Relaxed structures from a DFT study of gaseous TaEtCl4; name: tetrachloro(ethyl)tantalum

They can include metastable forms and fragments. An ion may have rearranged or come apart. Learned potentials proposed many of the starting structures.

The neutral form of TaEtCl4 (2 C, 4 Cl, 5 H and 1 Ta atoms, singlet), relaxed in ωB97X-D3(BJ):
12
pbc="F F F"
Ta -0.602 0.552 -1.162
C 1.049 -0.552 1.013
C -0.447 -0.265 0.805
H 1.216 -0.977 2.007
H 1.429 -1.271 0.283
H 1.649 0.359 0.942
H -0.814 0.452 1.54
H -1.035 -1.181 0.879
Cl 1.297 0.786 -2.422
Cl -0.833 -1.638 -1.877
Cl -0.22 2.606 -0.16
Cl -2.688 1.13 -1.846

The cation of TaEtCl4 (2 C, 4 Cl, 5 H and 1 Ta atoms, charge +1, doublet), relaxed in ωB97X-D3(BJ):
12
pbc="F F F"
Ta -0.967 0.548 -1.412
C 1.325 -0.248 1.187
C -0.073 -0.611 0.869
H 1.588 -0.776 2.119
H 2.036 -0.584 0.431
H 1.456 0.816 1.385
H -0.872 -0.165 1.459
H -0.275 -1.61 0.489
Cl 0.734 -0.642 -2.215
Cl -2.781 -0.589 -0.811
Cl -0.48 2.363 -0.218
Cl -1.692 1.498 -3.282

The anion of TaEtCl4 (2 C, 4 Cl, 5 H and 1 Ta atoms, charge -1, doublet), relaxed in ωB97X-D3(BJ):
12
pbc="F F F"
Ta -0.928 0.458 -0.946
C 1.341 -0.389 0.668
C -0.177 -0.334 0.903
H 1.874 -0.784 1.541
H 1.588 -1.032 -0.183
H 1.747 0.607 0.461
H -0.409 0.317 1.751
H -0.57 -1.335 1.1
Cl 0.604 0.972 -2.659
Cl -1.13 -1.804 -1.778
Cl -0.675 2.681 -0.028
Cl -3.265 0.644 -0.831
